Relaxed structures from a DFT study of Nb on C's site in SiC (P63mc)

They can include metastable forms and reference structures, such as a clean host or a free molecule. Learned potentials proposed many of the starting structures, and made any amorphous part.

A periodic cell (C91NbSi92, charge +2, atomic moments summing to 0.7 μB), relaxed in r2SCAN:
184
Lattice="1.5389 7.9964 10.0772 10.7724 7.9964 0 -9.2335 10.6619 0" pbc="T T T"
Si -1.533 2.697 0.015
Si -3.083 5.339 0.007
Si -0.007 5.348 0.008
Si 3.081 5.341 0.01
Si 6.156 5.335 0.011
Si -4.606 7.989 0.002
Si -1.539 7.998 0.011
Si 1.538 7.998 0.013
Si 4.618 7.997 0.015
Si 7.696 7.99 0.019
Si -3.07 10.66 0.008
Si 0.001 10.661 0.016
Si 3.077 10.661 0.016
Si 6.155 10.661 0.012
Si -4.615 13.33 0.009
Si -1.54 13.33 0.015
Si 1.539 13.327 0.015
Si 4.623 13.32 0.013
Si -0.005 15.999 0.023
Si 3.11 15.987 0.018
Nb 2.102 18.983 1.176
C 1.493 2.605 1.861
C -0.016 5.332 1.9
C 3.066 5.311 1.898
C -4.632 7.996 1.891
C -1.546 7.995 1.902
C 1.535 7.992 1.903
C 4.614 7.984 1.902
C 7.704 8.009 1.891
C -6.234 10.659 1.861
C -3.107 10.661 1.894
C -0.013 10.656 1.905
C 3.067 10.653 1.903
C 6.142 10.657 1.896
C 9.17 10.727 1.907
C -4.637 13.317 1.896
C -1.547 13.326 1.898
C 1.532 13.313 1.897
C 4.621 13.301 1.896
C 7.669 13.351 1.894
C 3.102 15.912 1.908
C -3.073 15.991 1.892
C 0.016 15.992 1.896
Si 1.514 4.428 2.514
Si -1.58 4.488 2.534
Si -3.092 7.12 2.525
Si -0.003 7.112 2.528
Si 3.07 7.099 2.526
Si 6.172 7.106 2.517
Si -4.646 9.764 2.518
Si -1.557 9.772 2.525
Si 1.529 9.767 2.527
Si 4.608 9.766 2.521
Si 7.669 9.777 2.532
Si -6.173 12.433 2.541
Si -3.086 12.438 2.527
Si -0.009 12.435 2.523
Si 3.073 12.432 2.523
Si 6.151 12.428 2.529
Si -4.614 15.098 2.521
Si -1.529 15.11 2.525
Si 1.533 15.078 2.533
Si 4.635 15.056 2.536
Si 0.095 17.823 2.494
Si 10.642 9.934 2.725
Si 3.154 17.581 2.729
C 1.536 4.434 4.41
C -0.005 7.107 4.438
C 3.076 7.106 4.435
C -4.627 9.779 4.414
C -1.548 9.775 4.418
C 1.534 9.769 4.438
C 4.616 9.773 4.414
C 7.694 9.776 4.427
C -6.171 12.432 4.43
C -3.081 12.441 4.419
C -0.002 12.445 4.415
C 3.075 12.448 4.412
C 6.152 12.435 4.424
C 9.215 12.447 4.427
C -4.608 15.099 4.411
C -1.528 15.109 4.416
C 1.544 15.106 4.428
C 4.617 15.096 4.43
C 7.68 15.108 4.419
C -3.059 17.765 4.405
C 0.022 17.781 4.418
C 3.104 17.74 4.543
C 1.522 20.476 4.542
Si -0.013 5.318 5.028
Si -1.56 7.998 5.026
Si 1.534 7.993 5.024
Si 4.643 7.991 5.007
Si -3.085 10.668 5.041
Si -0.014 10.677 5.019
Si 3.082 10.68 5.011
Si 6.155 10.662 5.043
Si -4.617 13.324 5.045
Si -1.54 13.335 5.04
Si 1.536 13.332 5.042
Si 4.617 13.323 5.048
Si -6.145 15.977 5.016
Si -3.065 15.991 5.033
Si 0.007 16.004 5.042
Si 6.146 15.997 5.048
Si -1.521 18.656 5.036
Si 9.198 10.684 5.1
Si 7.679 13.335 5.051
Si 3.083 15.956 5.103
Si 1.537 18.658 5.078
Si 4.633 18.66 5.09
Si 3.085 21.336 5.087
C -3.08 10.664 6.933
C -0.011 10.698 6.907
C 3.084 10.702 6.893
C 6.156 10.666 6.933
C -4.611 13.322 6.934
C -1.539 13.338 6.929
C 1.539 13.334 6.931
C 4.617 13.336 6.936
C 7.69 13.333 6.94
C 10.755 13.305 6.917
C -6.129 15.966 6.905
C -3.07 15.993 6.923
C 0.004 15.996 6.934
C 6.147 15.999 6.936
C 9.204 15.989 6.915
C -4.577 18.647 6.888
C -1.526 18.656 6.93
C 1.535 7.994 7.031
C 3.077 15.98 6.972
C 1.543 18.659 6.959
C 4.624 18.663 6.963
C -0.018 21.328 6.969
C 3.086 21.327 6.962
Si 3.209 8.96 7.446
Si -0.127 8.968 7.492
Si 1.535 11.571 7.549
Si -7.685 16.732 7.492
Si -4.598 16.872 7.543
Si -1.557 11.574 7.564
Si 4.633 11.572 7.556
Si 7.685 11.558 7.584
Si -3.076 14.219 7.561
Si -0.001 14.224 7.565
Si 3.077 14.211 7.584
Si 6.152 14.225 7.571
Si 9.224 14.213 7.566
Si -1.531 16.881 7.563
Si 1.537 16.88 7.582
Si 4.614 16.882 7.583
Si 7.67 16.889 7.569
Si 0.002 19.543 7.581
Si 3.08 19.544 7.586
Si 6.16 19.548 7.579
Si -3.047 19.552 7.551
Si 1.53 22.193 7.582
Si 4.634 22.19 7.578
Si 1.536 7.997 8.985
C 3.159 8.933 9.307
C 1.535 11.565 9.444
C -4.607 16.876 9.438
C 10.767 16.909 9.427
C -3.062 19.552 9.449
C 3.099 24.861 9.428
C -1.538 11.553 9.46
C 4.626 11.564 9.452
C -3.08 14.215 9.455
C -0.004 14.22 9.461
C 3.077 14.214 9.473
C 6.158 14.221 9.463
C 9.244 14.222 9.457
C -1.537 16.882 9.46
C 1.538 16.881 9.473
C 4.618 16.881 9.472
C 7.702 16.88 9.461
C 0.003 19.549 9.471
C 3.079 19.548 9.473
C 6.158 19.545 9.467
C -1.542 22.218 9.471
C 1.542 22.222 9.468
C 4.623 22.215 9.469
Si 3.08 10.709 10.028
Si -4.575 18.641 10.027

A periodic cell (C91NbSi92, charge +3, atomic moments summing to 1.4 μB), relaxed in r2SCAN:
184
Lattice="1.5389 7.9964 10.0772 10.7724 7.9964 0 -9.2335 10.6619 0" pbc="T T T"
Si -1.532 2.664 0.011
Si 1.53 2.663 0.012
Si -3.073 5.324 0.004
Si -0.001 5.327 0.009
Si 3.07 5.327 0.008
Si -4.591 7.989 0
Si -1.532 7.992 0.01
Si 1.534 7.995 0.01
Si 4.597 7.994 0.006
Si 7.658 7.976 0.001
Si -6.123 10.638 0.008
Si -3.063 10.662 0.007
Si 0.006 10.665 0.01
Si 3.077 10.666 0.009
Si 6.153 10.663 0.006
Si -4.617 13.329 0.005
Si 1.54 13.331 -0.001
Si 4.629 13.325 0.001
Nb 1.542 17.909 1.167
C 0.04 16.089 1.85
C 1.543 2.624 1.889
C -0.003 5.315 1.895
C 3.072 5.323 1.896
C -4.605 8.011 1.887
C -1.537 7.996 1.898
C 1.524 7.998 1.899
C 4.573 8.003 1.895
C 7.588 8.027 1.893
C 9.229 10.622 1.889
C -6.048 10.686 1.9
C -3.032 10.68 1.891
C 0.014 10.678 1.898
C 3.069 10.68 1.897
C 6.132 10.682 1.891
C -4.596 13.34 1.888
C 7.692 13.318 1.888
C -1.517 13.365 1.884
C 1.54 13.367 1.886
C 4.601 13.365 1.886
C -3.081 16.012 1.88
C 3.041 16.088 1.852
Si -1.543 4.424 2.515
Si 1.533 4.421 2.517
Si -3.073 7.1 2.518
Si -0.005 7.101 2.521
Si 3.049 7.106 2.522
Si 6.085 7.116 2.525
Si -4.538 9.783 2.535
Si -1.515 9.779 2.521
Si 1.54 9.778 2.523
Si 4.6 9.785 2.521
Si 7.656 9.798 2.53
Si -6.119 12.458 2.531
Si -3.056 12.457 2.524
Si 0.008 12.459 2.52
Si 3.073 12.46 2.52
Si 6.143 12.457 2.521
Si -4.611 15.107 2.515
Si -1.546 15.139 2.513
Si 1.541 15.128 2.545
Si 4.63 15.138 2.518
Si 1.538 20.357 2.541
Si -0.248 17.822 2.716
Si 3.328 17.818 2.721
C 1.537 4.426 4.406
C -0.003 7.102 4.432
C 3.067 7.106 4.433
C -4.599 9.779 4.426
C -1.532 9.777 4.414
C 1.539 9.776 4.435
C 4.611 9.778 4.414
C 7.681 9.772 4.422
C -6.143 12.438 4.423
C -3.066 12.444 4.415
C 6.144 12.443 4.412
C 9.219 12.421 4.401
C 0.006 12.454 4.411
C 3.073 12.455 4.411
C -4.602 15.101 4.403
C -1.527 15.117 4.404
C 1.54 15.13 4.425
C 4.608 15.118 4.408
C 7.685 15.098 4.408
C -3.087 17.771 4.415
C 1.537 20.416 4.428
C -0.039 17.775 4.522
C 3.12 17.774 4.526
Si -0.016 5.305 5
Si -1.559 7.996 5.011
Si 1.531 7.999 5.014
Si 4.618 8.001 5.018
Si -3.064 10.67 5.045
Si -0.004 10.68 5.021
Si 3.082 10.681 5.021
Si 6.146 10.671 5.042
Si 9.225 10.651 5.038
Si -4.602 13.329 5.039
Si -1.534 13.335 5.037
Si 1.539 13.338 5.045
Si 4.614 13.336 5.038
Si 7.684 13.321 5.029
Si -6.144 15.971 5.002
Si -3.073 15.994 5.035
Si 6.156 15.997 5.041
Si 3.082 21.31 5.037
Si -0.007 15.983 5.081
Si 3.087 15.983 5.083
Si -1.58 18.679 5.094
Si 1.541 18.662 5.079
Si 4.663 18.678 5.099
C -3.074 10.664 6.934
C -0.008 10.69 6.912
C 3.086 10.69 6.913
C 6.151 10.664 6.931
C -4.603 13.323 6.927
C -1.534 13.336 6.927
C 1.54 13.329 6.933
C 4.613 13.336 6.927
C 7.684 13.324 6.918
C 10.74 13.298 6.883
C -6.124 15.965 6.884
C -3.066 15.991 6.921
C 6.143 15.993 6.929
C 9.193 15.982 6.899
C -4.583 18.65 6.905
C -0.009 21.314 6.925
C 3.08 21.317 6.926
C 1.536 7.999 7.03
C 0.003 15.986 6.952
C 3.076 15.987 6.954
C -1.544 18.662 6.961
C 1.543 18.655 6.953
C 4.632 18.665 6.965
Si -7.695 16.729 7.43
Si -0.142 8.952 7.479
Si 3.213 8.953 7.483
Si 9.21 14.207 7.532
Si -4.595 16.873 7.536
Si 1.529 22.183 7.54
Si 4.63 22.184 7.541
Si 7.691 11.55 7.557
Si -1.552 11.57 7.564
Si 1.539 11.561 7.563
Si 4.63 11.572 7.564
Si -3.07 14.217 7.56
Si 0.002 14.213 7.575
Si 3.077 14.214 7.577
Si 6.148 14.219 7.559
Si -1.533 16.879 7.574
Si 1.54 16.879 7.581
Si 4.613 16.882 7.576
Si 7.663 16.887 7.56
Si 0.003 19.545 7.573
Si 3.083 19.545 7.575
Si -3.059 19.558 7.576
Si 6.167 19.552 7.577
Si 1.536 8.02 8.966
C 3.077 24.792 9.3
C 3.102 8.865 9.431
C 9.212 14.215 9.428
C -4.594 16.878 9.432
C 10.743 16.863 9.427
C 1.535 22.202 9.438
C 4.624 22.201 9.44
C -1.532 11.538 9.457
C 1.539 11.534 9.456
C 4.609 11.54 9.458
C -3.07 14.213 9.454
C 0.003 14.209 9.464
C 3.074 14.21 9.467
C 6.144 14.215 9.453
C -1.529 16.882 9.463
C 1.54 16.884 9.469
C 4.609 16.884 9.465
C 7.684 16.879 9.456
C -3.076 19.546 9.465
C 6.16 19.549 9.465
C 0.005 19.55 9.462
C 3.08 19.555 9.464
C -1.542 22.212 9.45
Si 1.483 23.964 10.005
Si 4.674 23.963 10.007
Si 7.671 13.323 10.07
Si -0.008 21.322 10.076

A periodic cell (C47NbSi48, charge -1), relaxed in r2SCAN:
96
Lattice="0 0 10.0772 9.2335 5.3309 0 0 10.6619 0" pbc="T T T"
Si 4.602 2.669 0.013
Si 3.057 5.32 0.015
Si 1.527 8.004 0.013
Si 4.61 7.985 0.014
Si 7.678 7.987 0.013
Si 6.147 10.668 0.019
Si 9.213 10.66 0.017
Si 7.683 13.324 0.002
Nb 0.88 10.993 1.445
C 1.545 2.662 1.898
C -0.001 5.329 1.9
C 3.093 5.294 1.892
C 6.185 5.345 1.869
C 1.584 7.909 1.907
C 4.615 7.985 1.897
C 7.616 8.089 1.903
C 3.145 10.631 1.926
C 6.154 10.7 1.897
C 4.617 13.324 1.891
C 7.731 13.348 1.877
Si 7.911 4.57 2.401
Si 1.541 4.418 2.52
Si 4.65 4.434 2.505
Si 3.11 7.049 2.525
Si 0.004 7.104 2.525
Si 6.147 7.11 2.512
Si 4.646 9.773 2.532
Si 7.669 9.826 2.526
Si 6.173 12.477 2.511
Si 3.075 12.422 2.57
Si 9.109 7.292 2.672
Si 1.775 9.521 2.849
C 4.623 4.431 4.395
C 1.547 4.452 4.416
C 7.725 4.46 4.37
C 0.016 7.113 4.426
C 3.102 7.084 4.425
C 6.162 7.11 4.41
C 4.652 9.771 4.431
C 7.696 9.803 4.417
C 3.071 12.425 4.449
C 6.16 12.453 4.407
C 9.213 7.18 4.518
C 1.628 9.697 4.639
Si 0.007 5.337 5.043
Si 3.093 5.314 5.04
Si 6.174 5.315 4.987
Si 4.633 7.991 5.045
Si 0.023 10.668 4.988
Si 6.168 10.683 5.046
Si 4.622 13.328 5.039
Si 7.702 13.357 5.003
Si 1.538 2.688 5.067
Si 1.574 7.928 5.122
Si 7.671 8.043 5.065
Si 3.133 10.65 5.109
C 1.534 2.674 6.94
C 4.611 2.665 6.929
C 3.068 5.317 6.933
C 6.118 5.315 6.865
C 9.21 5.333 6.899
C 4.61 7.994 6.934
C 7.66 8.039 6.919
C 6.148 10.674 6.936
C 9.227 10.658 6.934
C 7.68 13.323 6.896
C 1.545 7.949 6.971
C 3.095 10.662 6.969
Si 7.618 6.25 7.442
Si 1.533 0.89 7.532
Si 6.151 3.558 7.542
Si 9.226 14.185 7.5
Si 3.075 3.546 7.574
Si 1.532 6.192 7.593
Si 4.603 6.211 7.551
Si 3.074 8.874 7.573
Si 6.136 8.9 7.58
Si 9.216 8.884 7.562
Si 4.62 11.563 7.58
Si 7.688 11.554 7.559
C 7.502 6.293 9.27
C 1.536 0.892 9.372
C 6.143 3.558 9.444
C 4.574 6.214 9.447
C 9.209 14.166 9.37
C 3.062 3.547 9.462
C 1.52 6.211 9.48
C 3.074 8.867 9.461
C 6.134 8.901 9.47
C 9.204 8.888 9.455
C 7.681 11.549 9.453
C 4.616 11.561 9.466
Si 8.98 5.337 9.647
Si 1.496 2.665 10.07
Si 6.109 5.34 10.066
Si 3.102 10.634 10.055

A periodic cell (C47NbSi48, charge +3, net moment 2 μB), relaxed in HSE06:
96
Lattice="0 0 10.0772 9.2335 5.3309 0 0 10.6619 0" pbc="T T T"
Si 1.518 2.68 0.034
Si 4.592 2.676 0.018
Si 3.061 5.335 0.021
Si 6.117 5.321 0.028
Si 4.626 8.006 0.019
Si 7.702 8.009 0.033
Si 3.1 10.654 0.026
Si 6.156 10.663 0.019
Si 9.225 10.671 0.019
Nb 9.229 15.258 1.197
C 1.527 2.66 1.915
C 4.613 2.716 1.901
C 3.014 5.378 1.9
C 6.048 5.381 1.921
C 4.606 8.047 1.902
C 7.694 7.983 1.915
C 1.482 8.12 1.876
C 3.164 10.715 1.918
C 6.198 10.706 1.899
C 9.225 10.699 1.901
C 7.732 13.445 1.872
Si 3.094 1.822 2.545
Si 1.508 4.461 2.537
Si 4.536 4.485 2.542
Si 3.066 7.161 2.52
Si 6.122 7.15 2.544
Si 4.677 9.815 2.541
Si 7.709 9.787 2.537
Si 6.151 12.492 2.518
Si 9.23 7.048 2.562
Si 9.223 12.468 2.552
Si 7.451 4.514 2.736
Si 1.77 9.848 2.741
C 3.075 1.797 4.436
C 1.523 4.461 4.425
C 4.591 4.463 4.43
C 3.069 7.131 4.406
C 6.141 7.128 4.435
C 4.624 9.794 4.428
C 7.693 9.792 4.425
C 6.146 12.46 4.405
C 9.224 12.471 4.432
C 9.226 7.112 4.463
C 7.649 4.464 4.556
C 1.566 9.797 4.556
Si 1.539 2.693 5.041
Si 3.058 5.351 5.046
Si 7.678 8.023 5.041
Si 6.159 10.681 5.045
Si 9.226 10.676 5.049
Si 4.61 2.689 5.051
Si 6.089 5.369 5.086
Si 9.224 5.358 5.075
Si 1.551 7.986 5.059
Si 4.608 8.02 5.051
Si 3.129 10.701 5.087
Si 7.665 13.316 5.057
C 1.541 2.704 6.931
C 4.609 2.68 6.939
C 3.064 5.346 6.936
C 1.56 7.98 6.926
C 4.608 8.011 6.94
C 7.678 8.033 6.931
C 6.153 10.676 6.935
C 9.226 10.669 6.938
C 7.657 13.309 6.924
C 6.096 5.344 6.952
C 3.123 10.675 6.952
C 9.226 5.348 7.064
Si 1.677 0.976 7.514
Si 7.545 6.304 7.515
Si 9.225 14.077 7.468
Si 3.084 3.583 7.576
Si 6.13 3.563 7.568
Si 1.533 6.205 7.571
Si 4.572 6.245 7.59
Si 3.088 8.895 7.569
Si 6.136 8.913 7.576
Si 9.227 8.902 7.579
Si 7.686 11.534 7.57
Si 4.647 11.576 7.59
Si 9.229 5.371 8.987
C 9.224 14.154 9.336
C 3.058 3.558 9.471
C 6.13 3.565 9.457
C 1.53 6.221 9.464
C 4.602 6.23 9.48
C 7.67 6.21 9.466
C 3.09 8.897 9.458
C 6.162 8.886 9.471
C 9.227 8.889 9.472
C 1.554 11.546 9.462
C 7.688 11.548 9.462
C 4.619 11.561 9.48
Si 1.583 7.985 10.031
Si 7.633 13.312 10.031

A periodic cell (C47NbSi48, charge +2, net moment 1 μB), relaxed in HSE06:
96
Lattice="0 0 10.0772 9.2335 5.3309 0 0 10.6619 0" pbc="T T T"
Si 4.605 2.688 0.025
Si 6.144 5.34 0.039
Si 3.073 5.351 0.027
Si 1.553 8.011 0.037
Si 4.61 8.005 0.024
Si 7.689 8.045 0.037
Si 6.145 10.691 0.027
Si 9.213 10.695 0.025
Si 7.672 13.356 0.039
Nb 0.551 0.346 1.2
C 1.464 2.607 1.881
C 4.579 2.673 1.905
C 3.051 5.298 1.906
C 6.141 5.351 1.915
C 1.537 7.927 1.927
C 4.569 8 1.907
C 7.609 8.073 1.927
C 2.965 10.67 1.881
C 6.088 10.699 1.906
C 9.188 10.662 1.907
C 7.679 13.347 1.916
Si 3.042 1.785 2.547
Si 1.49 4.435 2.52
Si 4.604 4.443 2.536
Si 7.774 4.517 2.501
Si 3.067 7.06 2.544
Si 6.105 7.125 2.542
Si 4.56 9.779 2.52
Si 7.622 9.832 2.544
Si 9.198 12.43 2.543
Si 6.124 12.471 2.536
Si 9.078 7.281 2.748
Si 1.587 9.594 2.75
C 3.048 1.789 4.435
C 1.518 4.462 4.411
C 4.6 4.454 4.427
C 7.692 4.47 4.442
C 3.066 7.111 4.435
C 6.134 7.129 4.437
C 4.597 9.789 4.411
C 7.665 9.806 4.435
C 6.131 12.462 4.427
C 9.216 12.453 4.438
C 9.197 7.163 4.576
C 1.543 9.759 4.576
Si 3.065 5.338 5.049
Si 6.134 5.346 5.031
Si 6.13 10.691 5.049
Si 7.672 13.344 5.032
Si 1.537 2.718 5.065
Si 4.601 2.686 5.051
Si 9.208 5.346 5.069
Si 1.534 7.959 5.09
Si 4.596 8.013 5.052
Si 7.634 8.055 5.089
Si 3.097 10.678 5.065
Si 9.213 10.679 5.052
C 1.538 2.729 6.932
C 4.606 2.688 6.942
C 3.063 5.346 6.941
C 6.114 5.345 6.927
C 4.6 8.018 6.944
C 3.107 10.673 6.932
C 6.137 10.685 6.941
C 9.219 10.68 6.944
C 7.661 13.328 6.927
C 1.548 7.973 6.958
C 7.653 8.059 6.957
C 9.213 5.348 7.067
Si 1.655 0.984 7.475
Si 7.548 6.321 7.519
Si 9.223 14.082 7.52
Si 3.088 3.59 7.58
Si 6.138 3.572 7.58
Si 1.531 6.205 7.597
Si 4.584 6.243 7.578
Si 3.074 8.894 7.577
Si 6.114 8.929 7.597
Si 9.215 8.92 7.577
Si 4.628 11.584 7.58
Si 7.674 11.553 7.578
Si 9.213 5.348 9.005
C 1.596 0.95 9.338
C 3.076 3.583 9.47
C 6.149 3.579 9.473
C 1.53 6.238 9.486
C 4.614 6.236 9.471
C 7.68 6.263 9.458
C 0.005 8.894 9.458
C 3.074 8.896 9.465
C 6.142 8.911 9.487
C 9.216 8.919 9.465
C 4.615 11.578 9.47
C 7.683 11.583 9.471
Si 1.525 2.727 10.049
Si 3.1 10.662 10.049

A periodic cell (C47NbSi48, charge +1), relaxed in HSE06:
96
Lattice="0 0 10.0772 9.2335 5.3309 0 0 10.6619 0" pbc="T T T"
Si 0.011 5.343 0.023
Si 3.103 5.325 0.025
Si 6.176 5.321 0.037
Si 1.583 7.993 0.046
Si 4.642 7.982 0.023
Si 7.724 8.019 0.046
Si 6.172 10.669 0.025
Si 4.633 13.325 0.022
Si 7.706 13.332 0.037
Nb 0.584 10.991 1.187
C 1.512 2.606 1.885
C 3.091 5.272 1.904
C 6.175 5.332 1.913
C 1.583 7.879 1.932
C 4.603 7.977 1.905
C 7.624 8.077 1.931
C 9.22 10.642 1.905
C 3.021 10.652 1.884
C 6.12 10.684 1.905
C 4.614 13.315 1.903
C 7.715 13.324 1.913
Si 1.526 4.41 2.514
Si 4.641 4.421 2.53
Si 3.105 7.031 2.543
Si 0.003 7.076 2.538
Si 6.139 7.109 2.537
Si 4.59 9.762 2.514
Si 7.651 9.819 2.543
Si 3.069 12.423 2.543
Si 6.158 12.452 2.53
Si 7.824 15.166 2.485
Si 9.105 7.246 2.701
Si 1.604 9.575 2.703
C 1.551 4.443 4.409
C 4.633 4.431 4.424
C 0.015 7.101 4.435
C 3.103 7.086 4.434
C 6.167 7.107 4.434
C 4.633 9.766 4.409
C 7.698 9.789 4.434
C 3.079 12.428 4.433
C 6.164 12.441 4.424
C 7.725 15.11 4.433
C 9.228 7.145 4.551
C 1.578 9.732 4.552
Si 3.099 5.316 5.047
Si 6.17 5.324 5.026
Si 0.013 10.657 5.05
Si 6.163 10.669 5.047
Si 4.631 13.324 5.046
Si 7.706 13.326 5.026
Si 1.562 2.693 5.054
Si 0.013 5.328 5.05
Si 1.569 7.942 5.079
Si 4.631 7.991 5.05
Si 7.673 8.032 5.078
Si 3.123 10.65 5.054
C 1.567 2.703 6.925
C 0.017 5.328 6.942
C 3.095 5.323 6.94
C 6.148 5.324 6.922
C 1.58 7.951 6.949
C 4.633 7.995 6.942
C 7.686 8.037 6.948
C 3.134 10.649 6.925
C 6.167 10.663 6.939
C 4.637 13.327 6.939
C 7.695 13.307 6.922
C 0.009 10.655 7.068
Si 7.59 6.297 7.52
Si 0.025 8.738 7.52
Si 1.673 11.616 7.478
Si 0.012 3.565 7.575
Si 3.115 3.564 7.579
Si 1.564 6.186 7.597
Si 4.618 6.219 7.576
Si 3.104 8.872 7.576
Si 6.15 8.905 7.596
Si 7.705 11.533 7.576
Si 4.654 11.559 7.578
Si 6.172 14.213 7.576
Si 0.001 10.651 9.064
C 1.636 11.595 9.329
C 7.691 6.256 9.443
C 0.04 8.846 9.443
C 0.011 3.57 9.463
C 3.104 3.557 9.467
C 1.563 6.215 9.486
C 4.643 6.212 9.469
C 3.108 8.869 9.464
C 6.175 8.891 9.485
C 4.642 11.553 9.466
C 7.711 11.559 9.469
C 6.181 14.218 9.47
Si 1.548 2.698 10.058
Si 3.12 10.637 10.057

A periodic cell (C47NbSi48, charge -1), relaxed in HSE06:
96
Lattice="0 0 10.0772 9.2335 5.3309 0 0 10.6619 0" pbc="T T T"
Si 4.609 2.678 0.007
Si 3.07 5.347 0.009
Si 6.14 5.36 0.003
Si 6.145 10.695 0.006
Si 9.221 10.681 0.006
Si 7.692 13.375 0.017
C 4.682 7.983 1.842
Nb 0.4 9.769 1.811
C 3.065 10.715 1.812
C 1.532 2.678 1.873
C 3.049 5.313 1.889
C 6.031 5.354 1.889
C 1.568 7.844 1.853
C 7.708 7.969 1.875
C 9.211 10.648 1.89
C 6.172 10.677 1.888
C 4.624 13.319 1.896
C 7.73 13.373 1.906
Si 0.01 1.63 2.451
Si 3.052 1.779 2.494
Si 1.513 4.437 2.506
Si 4.553 4.432 2.518
Si 0.004 7.075 2.547
Si 3.15 7.093 2.54
Si 6.164 7.111 2.499
Si 4.618 9.748 2.519
Si 7.69 9.746 2.506
Si 6.174 12.454 2.53
Si 7.476 4.503 2.638
Si 2.386 9.299 2.884
C 3.056 1.784 4.399
C 4.577 4.442 4.414
C 1.512 4.454 4.401
C 3.068 7.089 4.444
C 6.138 7.113 4.404
C 9.211 7.113 4.395
C 4.629 9.801 4.427
C 7.68 9.779 4.402
C 6.143 12.448 4.425
C 9.205 12.442 4.439
C 7.59 4.443 4.506
C 1.497 9.754 4.453
Si 1.506 2.677 5.001
Si 4.597 2.671 5.033
Si 3.049 5.321 5.05
Si 9.177 5.342 5
Si 4.607 8.012 5.034
Si 7.686 8.004 5.01
Si 6.16 10.677 5.048
Si 9.211 10.661 5.038
Si 6.086 5.348 5.071
Si 1.512 7.969 5.091
Si 3.08 10.687 5.058
Si 7.665 13.338 5.075
C 1.528 2.705 6.882
C 4.607 2.684 6.924
C 3.059 5.341 6.933
C 6.109 5.355 6.938
C 9.213 5.357 6.907
C 4.611 8.018 6.923
C 7.679 8.03 6.894
C 3.077 10.681 6.92
C 6.157 10.691 6.934
C 9.216 10.678 6.928
C 1.524 8.006 6.963
C 7.694 13.353 6.965
Si 1.536 0.938 7.488
Si 7.654 6.261 7.507
Si 9.221 8.901 7.545
Si 3.066 3.57 7.556
Si 6.142 3.579 7.571
Si 1.524 6.219 7.568
Si 4.588 6.244 7.569
Si 0 8.928 7.592
Si 3.076 8.902 7.555
Si 6.151 8.914 7.551
Si 4.616 11.574 7.562
Si 7.69 11.575 7.581
C 1.565 0.98 9.332
C 3.084 3.582 9.448
C 1.531 6.218 9.443
C 7.619 6.298 9.369
C 3.086 8.903 9.438
C 6.153 8.93 9.439
C 9.225 8.909 9.442
C 4.609 11.572 9.444
C 6.149 3.584 9.465
C 4.596 6.242 9.45
C 0.013 8.934 9.504
C 7.694 11.588 9.469
Si 9.206 5.529 9.904
Si 3.033 10.691 10.043
Si 1.544 2.701 10.066
Si 1.569 7.989 10.062
Si 4.632 8.017 10.063
Si 7.675 8.033 10.07

A periodic cell (C47NbSi48, net moment 1 μB), relaxed in HSE06:
96
Lattice="0 0 10.0772 9.2335 5.3309 0 0 10.6619 0" pbc="T T T"
Si 4.602 2.665 0.01
Si 3.057 5.317 0.012
Si 1.527 7.987 0.001
Si 4.603 7.981 0.01
Si 7.668 7.996 0.002
Si 6.139 10.664 0.014
Si 9.208 10.659 0.013
Si 7.674 13.312 0.001
Nb 0.846 11.05 1.501
C 1.528 2.656 1.899
C 3.087 5.282 1.892
C 6.175 5.341 1.874
C 1.576 7.885 1.892
C 4.601 7.983 1.895
C 7.599 8.093 1.891
C 3.107 10.635 1.916
C 6.133 10.699 1.895
C 9.222 10.654 1.898
C 4.611 13.322 1.891
C 7.718 13.345 1.879
Si 7.867 4.547 2.424
Si 1.531 4.426 2.526
Si 4.644 4.43 2.511
Si 3.105 7.033 2.522
Si 6.134 7.106 2.517
Si 4.628 9.768 2.532
Si 7.651 9.833 2.525
Si 9.225 12.427 2.523
Si 6.163 12.472 2.515
Si 3.084 12.433 2.567
Si 9.084 7.379 2.716
Si 1.794 9.477 2.816
C 1.539 4.445 4.42
C 4.615 4.43 4.401
C 7.713 4.454 4.376
C 0.005 7.108 4.421
C 3.088 7.085 4.419
C 6.152 7.109 4.413
C 4.632 9.77 4.427
C 7.684 9.796 4.417
C 3.064 12.426 4.447
C 6.15 12.447 4.407
C 9.208 7.172 4.54
C 1.601 9.71 4.606
Si 4.616 2.665 5.042
Si 3.085 5.314 5.042
Si 6.162 5.316 4.995
Si 4.618 7.989 5.044
Si 0.002 10.661 5.011
Si 6.154 10.678 5.046
Si 9.23 10.664 5.043
Si 7.691 13.346 5.005
Si 1.54 2.687 5.08
Si 1.558 7.928 5.109
Si 7.654 8.04 5.076
Si 3.117 10.653 5.104
C 4.605 2.662 6.931
C 3.064 5.314 6.932
C 6.116 5.314 6.876
C 9.204 5.324 6.918
C 4.602 7.991 6.933
C 7.655 8.032 6.93
C 6.138 10.667 6.935
C 9.22 10.654 6.933
C 7.67 13.314 6.894
C 1.53 2.667 6.953
C 1.542 7.948 6.961
C 3.082 10.659 6.97
Si 1.527 0.884 7.542
Si 6.146 3.552 7.545
Si 7.616 6.245 7.459
Si 9.217 14.165 7.491
Si 3.073 3.546 7.574
Si 1.528 6.186 7.585
Si 4.598 6.209 7.553
Si 3.068 8.87 7.57
Si 6.125 8.897 7.578
Si 9.211 8.883 7.565
Si 7.679 11.547 7.557
Si 4.612 11.558 7.578
C 7.537 6.277 9.308
C 1.524 0.884 9.406
C 6.141 3.552 9.447
C 4.577 6.211 9.449
C 9.208 14.134 9.363
C 3.063 3.545 9.463
C 1.52 6.201 9.473
C 3.065 8.868 9.461
C 6.127 8.894 9.467
C 9.205 8.884 9.458
C 7.673 11.541 9.452
C 4.607 11.556 9.466
Si 9.02 5.288 9.626
Si 1.508 2.676 10.061
Si 6.11 5.331 10.071
Si 3.09 10.636 10.057
